Relaxed point defects in Sc2Ge2O7 (C2/m)

Each is one defect in a periodic cell, named by the atoms that it adds and removes. Nearby atoms may have rearranged, and its site needn't be the most stable one. Unless it was free, the lattice is the bulk crystal's, which may come from another functional.

O in place of one Ge atom (Ge11O43Sc12, charge -3, atomic moments summing to 0.9 μB), loosely relaxed in r2SCAN:
66
Lattice="2.1202 0 -9.6101 1.0601 -8.7003 -4.805 -9.8518 -4.3502 0.0439" pbc="T T T"
O -2.055 -10.045 -13.416
O -5.136 -11.067 -13.234
O 0.495 -8.686 -13.122
Ge -2.285 -8.618 -12.41
O -3.966 -8.278 -12.066
Ge 1.103 -8.864 -11.455
Ge -5.598 -8.586 -11.531
O 1.666 -4.349 -10.861
O -1.592 -8.674 -10.799
O 0.775 -7.321 -10.588
O -2.38 -5.701 -10.611
O -5.798 -10.027 -10.535
O -5.887 -7.147 -10.526
Sc -4.49 -11.44 -9.713
Sc -1.147 -7.045 -9.603
Sc 2.084 -6.002 -9.615
Sc -4.345 -5.945 -9.649
Sc -1.16 -1.6 -9.573
Sc 2.049 -2.711 -9.543
O -6.386 -11.595 -8.684
O -3.065 -7.221 -8.684
O -3.177 -10.192 -8.592
O 0.137 -5.803 -8.579
O -7.247 -5.171 -8.608
O 0.054 -2.961 -8.619
O -4.026 -4.396 -8.389
O -7.456 -8.717 -8.309
O -6.294 -6.096 -8.33
O -1.022 -8.692 -8.237
Ge -3.245 -8.682 -7.679
O 1.549 -8.75 -7.623
Ge -0.208 -4.368 -7.561
O -4.955 -8.494 -7.331
O -1.795 -4.554 -6.889
Ge -6.587 -8.722 -6.763
Ge 0.017 -8.736 -6.782
Ge -3.639 -4.429 -6.65
O -8.229 -5.086 -6.163
O 0.827 -4.264 -6.123
O -6.826 -10.276 -5.994
O -2.533 -8.67 -6.047
O -5.439 -4.427 -5.994
O -0.696 -1.657 -6.014
O -3.588 -2.807 -5.872
O -0.115 -7.3 -5.766
O -3.553 -5.992 -5.779
O -6.744 -7.409 -5.606
Sc 1.091 -2.429 -5.022
Sc -2.106 -7.011 -4.785
Sc -5.463 -6.027 -4.763
Sc -2.312 -1.718 -4.779
Sc -8.634 -10.304 -4.72
Sc -5.641 -11.368 -4.633
O -0.789 -5.779 -3.835
O -0.774 -2.701 -3.807
O -3.961 -7.164 -3.683
O -7.341 -5.907 -3.679
O -8.672 -8.574 -3.406
O -5.366 -4.305 -3.367
Ge -0.92 -4.242 -2.962
Ge -7.577 -4.355 -2.876
O -2.731 -4.176 -2.852
Ge -4.253 -4.243 -1.99
O -7.051 -4.322 -1.184
O -1.375 -1.515 -1.065
O -4.542 -2.85 -0.964

Sc in place of one O atom (Ge12O41Sc13, charge +1), loosely relaxed in r2SCAN:
66
Lattice="2.1202 0 -9.6101 1.0601 -8.7003 -4.805 -9.8518 -4.3502 0.0439" pbc="T T T"
O -2.093 -10.114 -13.329
O 0.151 -8.642 -13.081
Ge -2.252 -8.565 -12.449
Sc -4.042 -10.974 -12.071
O -3.962 -8.841 -11.959
Ge 0.921 -8.79 -11.489
Ge -5.733 -8.544 -11.524
O 2.068 -4.274 -11.002
O -1.465 -8.563 -10.864
O -5.737 -10.17 -10.731
O 0.879 -7.278 -10.593
O -5.769 -7.068 -10.596
O -2.624 -5.866 -10.472
Sc -7.65 -10.34 -9.642
Sc -1.103 -6.928 -9.573
Sc -1.137 -1.637 -9.554
Sc -7.688 -6.92 -9.55
Sc -4.528 -5.847 -9.5
Sc -4.485 -11.413 -9.416
O -6.426 -11.582 -8.573
O -3.127 -10.112 -8.601
O 0.432 -5.85 -8.631
O -6.427 -5.664 -8.589
O 0.197 -2.909 -8.622
O -3.45 -7.255 -8.462
O -7.236 -8.632 -8.383
O -0.859 -8.58 -8.324
O -4.203 -4.045 -8.318
Ge -0.014 -4.402 -7.737
Ge -6.979 -4.179 -7.685
O -1.707 -4.888 -7.628
Ge -3.476 -8.734 -7.542
Ge -3.217 -4.402 -6.869
O 1.511 -0.679 -6.92
O -4.984 -9.299 -6.746
Ge -6.704 -8.77 -6.715
Ge -0.144 -8.674 -6.714
O -2.474 -8.665 -6.08
O 0.689 -4.29 -6.131
O -5.862 -4.161 -6.121
O -7.147 -10.277 -5.884
O -3.413 -2.886 -5.942
O -6.802 -7.292 -5.775
O -0.32 -7.202 -5.762
O -3.592 -5.767 -5.83
O -0.516 -1.546 -5.754
Sc -5.367 -11.118 -5.23
Sc -5.53 -5.885 -4.906
Sc 1.068 -2.609 -4.928
Sc -2.252 -6.991 -4.789
Sc 0.982 -5.949 -4.808
Sc -2.292 -1.586 -4.732
O -7.45 -5.733 -3.873
O -4.21 -7.145 -3.84
O -0.926 -5.734 -3.827
O -1.06 -2.861 -3.714
O -8.459 -8.592 -3.58
O -4.987 -4.38 -3.516
Ge -7.756 -4.355 -2.819
Ge -1.187 -4.333 -2.783
O -9.325 -4.537 -2.114
O -2.641 -4.754 -1.894
Ge -4.393 -4.443 -1.852
O -6.723 -4.273 -1.383
O -4.436 -2.891 -1.003
O -1.42 -1.443 -0.941

Sc in place of one O atom (Ge12O41Sc13, charge +3), loosely relaxed in r2SCAN:
66
Lattice="2.1202 0 -9.6101 1.0601 -8.7003 -4.805 -9.8518 -4.3502 0.0439" pbc="T T T"
Sc -3.719 -11.176 -13.673
O -1.875 -10.238 -13.55
O -5.6 -11.724 -13.241
O 0.232 -8.664 -13.147
Ge -2.218 -8.805 -12.555
O -3.978 -9.305 -12.436
Ge -5.526 -8.74 -11.676
Ge 1.02 -8.773 -11.57
O -1.706 -8.747 -10.882
O 1.715 -4.334 -10.918
O -5.881 -10.17 -10.68
O -5.639 -7.272 -10.717
O -2.48 -5.791 -10.724
O 0.726 -7.308 -10.628
Sc -4.473 -11.393 -9.897
Sc -1.224 -7.069 -9.696
Sc 2.038 -5.987 -9.689
Sc -4.461 -5.873 -9.697
Sc -1.026 -1.639 -9.668
Sc -7.652 -7.046 -9.601
O -3.187 -7.134 -8.656
O -6.321 -5.787 -8.656
O 0.099 -5.78 -8.713
O -6.293 -11.512 -8.55
O -3.439 -10.211 -8.583
O 0.226 -2.891 -8.622
O -7.328 -8.727 -8.364
O -3.941 -4.293 -8.39
O -1.213 -8.789 -8.325
O 1.361 -8.574 -7.762
Ge -3.252 -8.613 -7.712
Ge -0.009 -4.361 -7.681
Ge -6.529 -4.542 -7.318
Sc -4.921 -10.969 -7.002
O -4.956 -8.905 -7.047
Ge -0.166 -8.691 -6.86
Ge -3.23 -4.429 -6.783
Ge -6.754 -8.67 -6.685
O -8.204 -4.895 -6.72
O -1.488 -4.408 -6.715
O 1.08 -4.381 -6.24
O -2.494 -8.647 -6.095
O -0.309 -7.192 -5.953
O -3.699 -2.904 -5.977
O -0.542 -1.537 -5.888
O -6.65 -10.257 -5.773
O -3.688 -5.831 -5.826
O -6.787 -7.199 -5.743
Sc 1.025 -2.563 -4.952
Sc 1.047 -6.119 -4.889
Sc -2.304 -1.754 -4.874
Sc -2.206 -6.958 -4.763
Sc -5.488 -6.047 -4.73
O -0.878 -2.874 -3.874
O -4.217 -7.27 -3.78
O -0.637 -5.996 -3.809
O -7.441 -5.803 -3.792
O -5.225 -4.233 -3.589
O -8.623 -8.646 -3.543
O -2.64 -4.839 -3.049
Ge -0.874 -4.417 -3.012
Ge -7.818 -4.357 -2.876
Ge -4.105 -4.496 -2.191
O -6.953 -4.11 -1.332
O -4.239 -2.94 -1.323
O -1.237 -1.417 -1.028

Sc in place of one O atom (Ge12O41Sc13, charge +5), loosely relaxed in r2SCAN:
66
Lattice="2.1202 0 -9.6101 1.0601 -8.7003 -4.805 -9.8518 -4.3502 0.0439" pbc="T T T"
O -2.205 -10.258 -13.435
O -0.066 -8.736 -13.04
Ge -2.133 -8.691 -12.525
Sc -3.953 -10.969 -12.289
O 2.532 -8.744 -12.27
O -3.936 -8.892 -12.232
Ge -5.638 -8.661 -11.573
Ge 0.903 -8.728 -11.532
O 2.176 -4.451 -10.975
O -5.507 -10.364 -10.942
O -1.561 -8.711 -10.856
O -5.685 -7.156 -10.667
O 0.755 -7.302 -10.531
O -2.572 -5.787 -10.472
Sc -7.64 -7.074 -9.672
Sc -1.213 -7.058 -9.588
Sc 2.011 -6.038 -9.561
Sc -4.46 -5.848 -9.572
Sc -0.968 -1.647 -9.631
Sc -4.534 -11.411 -9.376
O -3.219 -10.082 -8.606
O -6.358 -5.912 -8.575
O 0.134 -5.777 -8.595
O 0.334 -2.865 -8.643
O -6.4 -11.519 -8.519
O -3.28 -7.183 -8.47
O -0.845 -8.726 -8.372
O -7.278 -8.736 -8.343
O -4.242 -4.108 -8.28
Ge -0.079 -4.283 -7.704
Ge -3.489 -8.672 -7.566
Ge -6.958 -5.336 -7.059
O -1.625 -4.046 -6.924
O -8.272 -12.64 -6.82
Ge -0.148 -8.64 -6.765
Ge -3.323 -4.386 -6.774
O -5.074 -9.093 -6.745
Ge -6.877 -8.693 -6.63
O 0.944 -4.279 -6.217
O -2.525 -8.719 -6.077
O -6.944 -6.927 -6.006
O -5.943 -4.367 -6.003
O -0.52 -7.12 -5.932
O -3.808 -2.817 -5.931
O -3.645 -5.785 -5.785
O -0.36 -1.495 -5.78
Sc -5.106 -10.955 -5.619
O -6.983 -10.107 -5.457
Sc 0.832 -5.966 -5.002
Sc -2.3 -7.021 -4.821
Sc -2.319 -1.646 -4.774
Sc 0.897 -2.647 -4.698
Sc -5.49 -5.936 -4.598
O -0.88 -5.857 -3.86
O -4.184 -7.172 -3.772
O -7.565 -5.715 -3.774
O -1.006 -2.938 -3.751
O -8.553 -8.704 -3.566
O -4.963 -4.344 -3.472
Ge -1.015 -4.443 -2.822
Ge -7.796 -4.29 -2.747
O -2.483 -4.803 -1.939
Ge -4.183 -4.456 -1.887
O -6.749 -4.173 -1.323
O -4.273 -2.844 -1.161
O -1.278 -1.431 -1.017

Sc in place of one O atom (Ge12O41Sc13, charge +2, atomic moments summing to 0.8 μB), loosely relaxed in r2SCAN:
66
Lattice="2.1202 0 -9.6101 1.0601 -8.7003 -4.805 -9.8518 -4.3502 0.0439" pbc="T T T"
O -2.108 -10.127 -13.341
O 0.119 -8.65 -13.084
Ge -2.236 -8.558 -12.478
Sc -3.996 -10.936 -12.116
O -3.965 -8.834 -12.023
Ge 0.916 -8.789 -11.497
Ge -5.73 -8.558 -11.528
O -0.508 -4.807 -11.497
O 2.074 -4.299 -10.976
O -1.463 -8.573 -10.887
O -5.684 -10.186 -10.732
O 0.878 -7.286 -10.582
O -5.771 -7.081 -10.598
O -2.621 -5.876 -10.462
Sc -7.658 -10.341 -9.619
Sc -1.067 -6.936 -9.613
Sc -1.097 -1.638 -9.567
Sc -7.675 -6.932 -9.521
Sc -4.527 -5.867 -9.503
Sc -4.512 -11.42 -9.378
O -3.144 -10.114 -8.624
O 0.421 -5.856 -8.618
O -6.413 -5.66 -8.587
O 0.223 -2.899 -8.615
O -6.411 -11.56 -8.527
O -3.505 -7.26 -8.429
O -7.241 -8.667 -8.32
O -0.863 -8.587 -8.337
O -4.201 -4.01 -8.347
Ge -0.014 -4.393 -7.744
Ge -6.963 -4.155 -7.722
O -1.714 -4.811 -7.611
Ge -3.496 -8.753 -7.543
O 1.52 -0.615 -6.951
Ge -3.237 -4.381 -6.872
O -4.992 -9.37 -6.733
Ge -0.151 -8.676 -6.725
Ge -6.706 -8.804 -6.648
O -2.485 -8.684 -6.087
O 0.699 -4.306 -6.134
O -5.842 -4.108 -6.15
O -3.464 -2.848 -5.963
O -6.81 -7.299 -5.757
O -0.359 -7.195 -5.785
O -3.607 -5.751 -5.844
O -0.506 -1.554 -5.764
O -7.102 -10.265 -5.677
Sc -5.268 -11.142 -5.26
Sc -5.544 -5.883 -4.927
Sc 1.059 -2.611 -4.906
Sc -2.279 -6.997 -4.81
Sc 0.883 -5.922 -4.83
Sc -2.292 -1.587 -4.739
O -4.222 -7.133 -3.863
O -7.46 -5.714 -3.885
O -0.951 -5.744 -3.825
O -1.071 -2.875 -3.709
O -8.493 -8.603 -3.571
O -4.98 -4.382 -3.528
Ge -7.76 -4.358 -2.806
Ge -1.178 -4.343 -2.765
O -9.321 -4.476 -2.087
Ge -4.372 -4.48 -1.868
O -6.705 -4.272 -1.385
O -4.4 -2.894 -1.056
O -1.395 -1.441 -0.94

Sc in place of one O atom (Ge12O41Sc13, charge +4, atomic moments summing to 0.8 μB), loosely relaxed in r2SCAN:
66
Lattice="2.1202 0 -9.6101 1.0601 -8.7003 -4.805 -9.8518 -4.3502 0.0439" pbc="T T T"
O -2.199 -10.252 -13.436
O -0.073 -8.703 -13.083
Ge -2.191 -8.706 -12.515
Sc -4.091 -11.093 -12.321
O 2.492 -8.601 -12.309
O -3.908 -9.004 -12.01
Ge 0.858 -8.679 -11.558
Ge -5.64 -8.641 -11.559
O 2.102 -4.354 -11.05
O -1.452 -8.665 -10.9
O -5.674 -10.313 -10.832
O -5.693 -7.125 -10.678
O 0.781 -7.24 -10.559
O -2.576 -5.838 -10.5
Sc -7.667 -6.991 -9.747
Sc 2.118 -5.983 -9.665
Sc -1.153 -7.013 -9.601
Sc -4.449 -5.847 -9.555
Sc -1.073 -1.665 -9.622
Sc -4.517 -11.364 -9.379
O -6.399 -5.764 -8.682
O -3.164 -10.079 -8.626
O 0.219 -5.759 -8.629
O 0.284 -2.842 -8.602
O -6.409 -11.507 -8.488
O -7.23 -8.62 -8.476
O -3.292 -7.196 -8.474
O -0.83 -8.676 -8.372
O -4.087 -4.167 -8.275
Ge -0.013 -4.306 -7.682
Ge -3.457 -8.688 -7.571
Ge -6.987 -5.185 -7.161
O -8.237 -12.933 -6.812
O -5.056 -9.147 -6.774
Ge -6.845 -8.559 -6.754
O -1.503 -4.249 -6.762
Ge -0.146 -8.661 -6.75
Ge -3.238 -4.36 -6.74
O -6.965 -6.762 -6.159
O 1.04 -4.361 -6.202
O -2.499 -8.694 -6.089
O -5.92 -4.221 -6.131
O -3.728 -2.818 -5.904
O -0.424 -7.169 -5.847
O -3.637 -5.778 -5.787
O -0.323 -1.466 -5.817
Sc -5.3 -10.947 -5.534
Sc -2.28 -7.017 -4.827
Sc 0.909 -6.008 -4.821
Sc 0.934 -2.651 -4.751
Sc -2.296 -1.613 -4.804
Sc -5.465 -5.905 -4.712
O -7.065 -11.004 -4.494
O -7.512 -5.714 -3.867
O -4.285 -7.229 -3.841
O -0.912 -5.819 -3.813
O -0.992 -2.916 -3.811
O -8.426 -8.637 -3.598
O -4.979 -4.336 -3.543
Ge -1.153 -4.379 -2.83
Ge -7.764 -4.336 -2.79
O -2.62 -4.672 -1.951
Ge -4.363 -4.42 -1.878
O -6.642 -4.231 -1.416
O -4.433 -2.819 -1.131
O -1.396 -1.482 -1.061

Sc in place of one Ge atom (Ge11O42Sc13, charge -1), loosely relaxed in r2SCAN:
66
Lattice="2.1202 0 -9.6101 1.0601 -8.7003 -4.805 -9.8518 -4.3502 0.0439" pbc="T T T"
O -5.291 -11.347 -13.415
O -1.987 -10.187 -13.389
O 0.173 -8.729 -13.049
Ge -2.189 -8.7 -12.458
O -3.948 -8.621 -12.405
O -7.185 -12.974 -11.62
Ge -5.497 -8.746 -11.615
Ge 0.965 -8.678 -11.465
O 1.756 -4.437 -10.882
O -1.6 -8.696 -10.797
O -5.76 -7.293 -10.663
O -5.701 -10.172 -10.599
O 0.618 -7.192 -10.573
O -2.505 -5.774 -10.536
Sc -7.694 -7.116 -9.611
Sc 2.103 -6.059 -9.618
Sc -4.536 -6.015 -9.578
Sc -1.143 -1.669 -9.576
Sc -4.427 -11.425 -9.526
Sc -1.225 -7.009 -9.531
O -6.384 -5.999 -8.655
O -6.345 -11.566 -8.603
O -3.168 -7.236 -8.605
O 0.213 -5.833 -8.565
O 0.204 -2.911 -8.638
O -3.118 -10.195 -8.536
O -7.374 -8.743 -8.334
O -4.301 -4.336 -8.265
O -1.041 -8.679 -8.214
Ge -0.111 -4.347 -7.661
Ge -3.234 -8.693 -7.608
O 1.535 -8.729 -7.643
Sc -6.504 -4.336 -7.611
O -1.831 -4.435 -7.428
O -4.874 -8.661 -6.982
Ge -6.589 -8.654 -6.761
Ge 0.018 -8.717 -6.777
Ge -3.447 -4.377 -6.694
O 0.682 -4.273 -6.093
O -2.464 -8.717 -6.009
O -6.888 -10.144 -5.875
O -5.529 -4.397 -5.883
O -0.184 -7.278 -5.784
O -6.876 -7.209 -5.784
O -3.486 -5.877 -5.763
O -3.501 -2.872 -5.761
O -0.403 -1.471 -5.769
Sc -5.574 -11.329 -4.763
Sc -8.754 -10.306 -4.811
Sc -2.167 -7.065 -4.77
Sc 1.04 -2.627 -4.815
Sc -5.473 -6.064 -4.71
Sc -2.255 -1.664 -4.732
O -7.398 -5.859 -3.772
O -0.842 -5.838 -3.831
O -0.843 -2.83 -3.77
O -4.031 -7.186 -3.72
O -8.629 -8.669 -3.462
O -5.372 -4.375 -3.329
Ge -7.594 -4.356 -2.858
Ge -1.028 -4.356 -2.9
O -2.781 -4.273 -2.669
Ge -4.337 -4.339 -1.898
O -7.061 -4.323 -1.176
O -1.269 -1.463 -0.993
O -4.611 -2.897 -0.935

Ge in place of one O atom (Ge13O41Sc12, charge +2), loosely relaxed in r2SCAN:
66
Lattice="2.1202 0 -9.6101 1.0601 -8.7003 -4.805 -9.8518 -4.3502 0.0439" pbc="T T T"
O -1.965 -10.05 -13.458
O 0.203 -8.615 -13.07
Ge -2.147 -8.551 -12.514
Ge -4.145 -10.639 -12.22
O -3.922 -8.733 -12.059
Ge -5.773 -8.531 -11.551
Ge 0.962 -8.816 -11.469
O 2.119 -4.4 -10.954
O -1.503 -8.653 -10.883
O -5.518 -10.184 -10.825
O -5.822 -7.061 -10.633
O 0.805 -7.343 -10.503
O -2.594 -5.888 -10.547
Sc -1.218 -7.071 -9.584
Sc -4.482 -5.917 -9.554
Sc -1.056 -1.616 -9.583
Sc 1.979 -6.013 -9.525
Sc -4.513 -11.448 -9.418
Sc -7.666 -6.995 -9.449
O -6.416 -11.578 -8.647
O -3.147 -10.202 -8.577
O 0.076 -5.75 -8.608
O -6.366 -5.743 -8.553
O 0.192 -2.915 -8.601
O -3.338 -7.333 -8.532
O -3.956 -4.191 -8.512
O -7.226 -8.746 -8.31
O -0.891 -8.725 -8.349
Ge -6.977 -4.225 -7.709
Ge -3.47 -8.792 -7.55
Ge -0.21 -4.315 -7.609
O 1.538 -8.377 -7.115
Ge -3.522 -4.295 -6.809
O -1.737 -4.202 -6.773
O -4.978 -9.328 -6.743
Ge -0.159 -8.665 -6.742
O -8.279 -5.047 -6.726
Ge -6.724 -8.861 -6.613
O 0.878 -4.369 -6.198
O -5.748 -4.238 -6.214
O -2.437 -8.69 -6.105
O -3.833 -2.633 -6.062
O -0.418 -7.137 -5.876
O -3.669 -5.791 -5.886
O -0.541 -1.602 -5.806
O -6.782 -7.355 -5.71
O -7.012 -10.336 -5.625
Sc -5.217 -11.251 -5.143
Sc 1.064 -2.616 -4.959
Sc 0.924 -6.01 -4.866
Sc -5.559 -5.949 -4.895
Sc -2.257 -6.949 -4.848
Sc -2.314 -1.663 -4.783
O -4.153 -7.089 -3.834
O -7.503 -5.752 -3.838
O -0.877 -5.795 -3.83
O -1.001 -2.887 -3.728
O -8.503 -8.643 -3.59
O -4.997 -4.379 -3.544
Ge -1.079 -4.371 -2.807
Ge -7.773 -4.333 -2.835
O -2.576 -4.763 -1.991
Ge -4.304 -4.474 -1.913
O -6.762 -4.289 -1.39
O -4.384 -2.915 -1.058
O -1.266 -1.404 -0.91

Ge in place of one O atom (Ge13O41Sc12, charge +4), loosely relaxed in r2SCAN:
66
Lattice="2.1202 0 -9.6101 1.0601 -8.7003 -4.805 -9.8518 -4.3502 0.0439" pbc="T T T"
O -2.008 -10.197 -13.448
O 0.066 -8.672 -13.093
Ge -2.142 -8.695 -12.531
Ge -4.289 -10.863 -12.198
O -3.925 -8.946 -12.099
O 2.594 -8.603 -12.097
Ge 0.902 -8.671 -11.528
Ge -5.701 -8.615 -11.543
O 2.142 -4.436 -11.027
O -1.503 -8.684 -10.894
O -5.577 -10.283 -10.808
O -5.759 -7.12 -10.675
O -2.627 -5.857 -10.6
O 0.692 -7.235 -10.537
Sc 2.141 -2.706 -9.72
Sc -1.262 -7.033 -9.581
Sc 1.964 -6.022 -9.559
Sc -4.469 -5.919 -9.588
Sc -1.084 -1.643 -9.627
Sc -4.564 -11.439 -9.344
O -6.487 -11.602 -8.568
O -3.213 -10.149 -8.614
O -6.419 -5.829 -8.636
O 0.067 -5.725 -8.55
O 0.267 -2.844 -8.623
O -3.28 -7.242 -8.541
O -3.948 -4.239 -8.478
O -7.279 -8.72 -8.401
O -1.013 -8.717 -8.382
Ge -3.45 -8.712 -7.588
Ge -0.116 -4.23 -7.619
Ge -6.941 -5.298 -7.075
Ge -0.127 -8.776 -6.85
Ge -3.348 -4.303 -6.832
O -1.627 -3.964 -6.759
O -5.003 -8.98 -6.737
Ge -6.774 -8.685 -6.715
O 0.955 -4.226 -6.178
O -2.429 -8.688 -6.129
O -6.898 -6.917 -6.094
O -3.956 -2.715 -6.093
O -5.852 -4.38 -6.043
O -0.172 -7.289 -5.89
O -3.55 -5.736 -5.829
O -0.343 -1.453 -5.794
O -6.971 -10.148 -5.673
Sc -5.281 -11.26 -5.159
Sc -2.2 -7.04 -4.883
Sc 0.957 -5.909 -4.943
Sc -2.34 -1.635 -4.845
Sc -5.392 -5.979 -4.696
Sc 0.909 -2.562 -4.663
O -0.867 -5.811 -3.908
O -4.116 -7.207 -3.825
O -7.325 -5.821 -3.849
O -1.042 -2.934 -3.806
O -8.474 -8.654 -3.578
O -4.969 -4.363 -3.501
Ge -7.786 -4.424 -2.854
Ge -1.079 -4.416 -2.856
O 0.373 -0.45 -2.822
O -2.518 -4.694 -1.911
Ge -4.238 -4.444 -1.898
O -6.996 -4.273 -1.3
O -4.474 -2.88 -1.113
O -1.358 -1.513 -1.038

Ge in place of one O atom (Ge13O41Sc12, charge -2), loosely relaxed in r2SCAN:
66
Lattice="2.1202 0 -9.6101 1.0601 -8.7003 -4.805 -9.8518 -4.3502 0.0439" pbc="T T T"
O -2.083 -10.151 -13.441
Ge 2.469 -8.744 -13.376
O -4.92 -11.388 -13.223
O -0.222 -8.651 -12.932
Ge -2.139 -8.647 -12.488
O -3.882 -8.395 -12.128
Ge -5.511 -8.677 -11.59
Ge 1.084 -8.686 -11.588
O 1.718 -4.327 -10.889
O -1.639 -8.73 -10.777
O -5.844 -7.198 -10.669
O 0.744 -7.248 -10.566
O -2.393 -5.799 -10.565
O -5.763 -10.087 -10.542
Sc -4.372 -6.08 -9.663
Sc -4.495 -11.396 -9.566
Sc -1.147 -7.119 -9.576
Sc 2.075 -5.937 -9.637
Sc -1.133 -1.648 -9.564
Sc -7.714 -6.91 -9.545
O 0.117 -2.985 -8.678
O -6.524 -11.616 -8.611
O -3.13 -7.319 -8.577
O 0.156 -5.802 -8.627
O -3.14 -10.186 -8.539
O -0.759 -8.741 -8.369
O -5.964 -6.037 -8.448
O -7.353 -8.647 -8.349
O -4.01 -4.354 -8.348
Ge -6.319 -4.37 -7.741
Ge -3.424 -8.738 -7.57
Ge -0.086 -4.379 -7.628
O -5.001 -8.932 -6.855
O -1.628 -4.146 -6.849
Ge -6.775 -8.749 -6.679
Ge -0.199 -8.701 -6.688
Ge -3.369 -4.314 -6.707
O 0.931 -4.369 -6.178
O -2.448 -8.68 -6.076
O -0.461 -7.025 -6.102
O -5.781 -4.353 -6.034
O -6.963 -10.312 -5.863
O -3.607 -5.814 -5.813
O -3.672 -2.849 -5.761
O -0.308 -1.429 -5.772
O -6.868 -7.265 -5.712
Sc -5.447 -11.333 -4.863
Sc -2.244 -6.972 -4.79
Sc -5.564 -6.004 -4.761
Sc 1.021 -2.728 -4.827
Sc -2.241 -1.666 -4.793
Sc -8.773 -10.571 -4.705
O -0.867 -5.796 -3.857
O -0.844 -2.902 -3.873
O -4.176 -7.131 -3.826
O -7.592 -5.767 -3.795
O -8.531 -8.776 -3.5
O -5.336 -4.343 -3.472
Ge -1.101 -4.337 -2.89
O -2.845 -4.412 -2.779
Ge -7.78 -4.34 -2.767
Ge -4.391 -4.356 -1.964
O -9.32 -4.345 -1.911
O -6.768 -4.364 -1.299
O -1.519 -1.67 -1.283
O -4.514 -2.899 -0.984

Ge in place of one O atom (Ge13O41Sc12, charge -4), loosely relaxed in r2SCAN:
66
Lattice="2.1202 0 -9.6101 1.0601 -8.7003 -4.805 -9.8518 -4.3502 0.0439" pbc="T T T"
O -1.716 -10.165 -13.519
O 0.53 -8.626 -13.18
Ge -4.33 -10.361 -12.427
Ge -2.622 -8.72 -12.353
Ge 0.977 -8.815 -11.494
Ge -5.485 -8.539 -11.519
O -3.924 -7.519 -11.335
O -1.436 -8.674 -10.939
O 1.427 -4.358 -10.772
O -6.211 -7.061 -10.713
O 0.807 -7.325 -10.551
O -2.286 -5.609 -10.496
O -5.935 -9.712 -10.134
Sc -4.511 -11.291 -9.787
Sc -4.523 -6.098 -9.813
Sc -1.203 -7.061 -9.628
Sc 2.058 -5.953 -9.551
Sc -1.057 -1.59 -9.604
Sc 2.084 -2.704 -9.526
O -6.369 -11.628 -8.745
O -3.181 -10.103 -8.684
O -3.196 -7.208 -8.591
O -6.339 -5.921 -8.5
O 0.144 -5.866 -8.543
O -4.019 -4.345 -8.478
O 0.057 -2.968 -8.55
O -1.003 -8.686 -8.266
O -7.489 -8.689 -8.166
Ge -6.85 -4.343 -7.679
Ge -3.286 -8.678 -7.627
O 1.533 -8.677 -7.619
Ge -0.191 -4.421 -7.57
O -4.88 -8.988 -6.898
O -1.789 -4.679 -6.945
Ge -0.005 -8.647 -6.778
Ge -3.584 -4.473 -6.752
Ge -6.61 -8.842 -6.657
O -8.23 -5.009 -6.605
O -5.652 -4.457 -6.204
O -2.395 -8.606 -6.086
O 0.723 -4.354 -6.035
O -6.926 -10.419 -5.906
O -0.558 -1.628 -5.887
O -0.118 -7.198 -5.784
O -3.681 -6.007 -5.835
O -6.819 -7.47 -5.58
O -3.501 -3.105 -5.618
Sc -5.181 -11.362 -4.929
Sc 0.984 -2.582 -4.884
Sc -5.503 -6.085 -4.773
Sc -2.343 -1.678 -4.824
Sc -8.689 -10.297 -4.663
Sc -2.217 -6.98 -4.702
O -4.152 -7.323 -3.773
O -0.697 -5.898 -3.751
O -7.446 -5.844 -3.849
O -0.989 -2.73 -3.728
O -5.33 -4.385 -3.487
O -8.84 -8.456 -3.393
O -2.723 -4.675 -3.01
Ge -7.612 -4.355 -2.927
Ge -0.93 -4.316 -2.92
Ge -4.195 -4.374 -2.119
O -6.948 -4.336 -1.294
O -4.346 -2.851 -1.228
O -1.217 -1.374 -0.941

Ge in place of one O atom (Ge13O41Sc12, charge +3, atomic moments summing to 0.7 μB), loosely relaxed in r2SCAN:
66
Lattice="2.1202 0 -9.6101 1.0601 -8.7003 -4.805 -9.8518 -4.3502 0.0439" pbc="T T T"
O -2.024 -10.126 -13.446
O 0.079 -8.635 -13.065
Ge -2.114 -8.598 -12.534
Ge -4.151 -10.664 -12.204
O -3.916 -8.802 -12.094
Ge 0.888 -8.745 -11.475
Ge -5.776 -8.565 -11.527
O -1.481 -8.678 -10.892
O 2.139 -4.409 -10.944
O -5.503 -10.224 -10.832
O -5.793 -7.091 -10.614
O -2.582 -5.893 -10.56
O 0.754 -7.284 -10.501
Sc -1.233 -7.079 -9.567
Sc -4.444 -5.924 -9.582
Sc -1.062 -1.638 -9.598
Sc -7.673 -6.992 -9.467
Sc 1.945 -6.003 -9.488
Sc -4.525 -11.451 -9.379
O -6.439 -11.57 -8.626
O -3.124 -10.209 -8.599
O -6.35 -5.707 -8.586
O 0.043 -5.75 -8.566
O 0.212 -2.902 -8.608
O -3.312 -7.333 -8.532
O -3.979 -4.196 -8.501
O -0.869 -8.751 -8.361
O -7.242 -8.728 -8.301
Ge -3.449 -8.804 -7.567
Ge -6.817 -4.258 -7.643
Ge -0.206 -4.285 -7.609
O 1.541 -8.374 -7.037
O 1.517 -0.453 -6.97
O -4.969 -9.335 -6.768
Ge -3.468 -4.294 -6.822
O -1.717 -4.057 -6.759
Ge -0.171 -8.677 -6.742
Ge -6.701 -8.833 -6.617
O 0.854 -4.349 -6.183
O -2.436 -8.705 -6.111
O -5.79 -4.285 -6.125
O -3.897 -2.637 -6.109
O -0.432 -7.155 -5.861
O -3.643 -5.764 -5.876
O -0.452 -1.541 -5.771
O -6.813 -7.315 -5.739
O -7.003 -10.296 -5.611
Sc -5.213 -11.255 -5.214
Sc -5.559 -5.972 -4.852
Sc 0.904 -5.967 -4.926
Sc 1.042 -2.65 -4.887
Sc -2.271 -6.961 -4.849
Sc -2.287 -1.681 -4.801
O -4.175 -7.122 -3.842
O -0.868 -5.836 -3.809
O -7.518 -5.746 -3.839
O -0.989 -2.925 -3.753
O -8.504 -8.671 -3.569
O -4.976 -4.387 -3.541
Ge -1.06 -4.397 -2.803
Ge -7.797 -4.334 -2.828
O -2.543 -4.746 -1.949
Ge -4.272 -4.483 -1.922
O -6.761 -4.302 -1.399
O -4.381 -2.917 -1.084
O -1.28 -1.427 -0.926
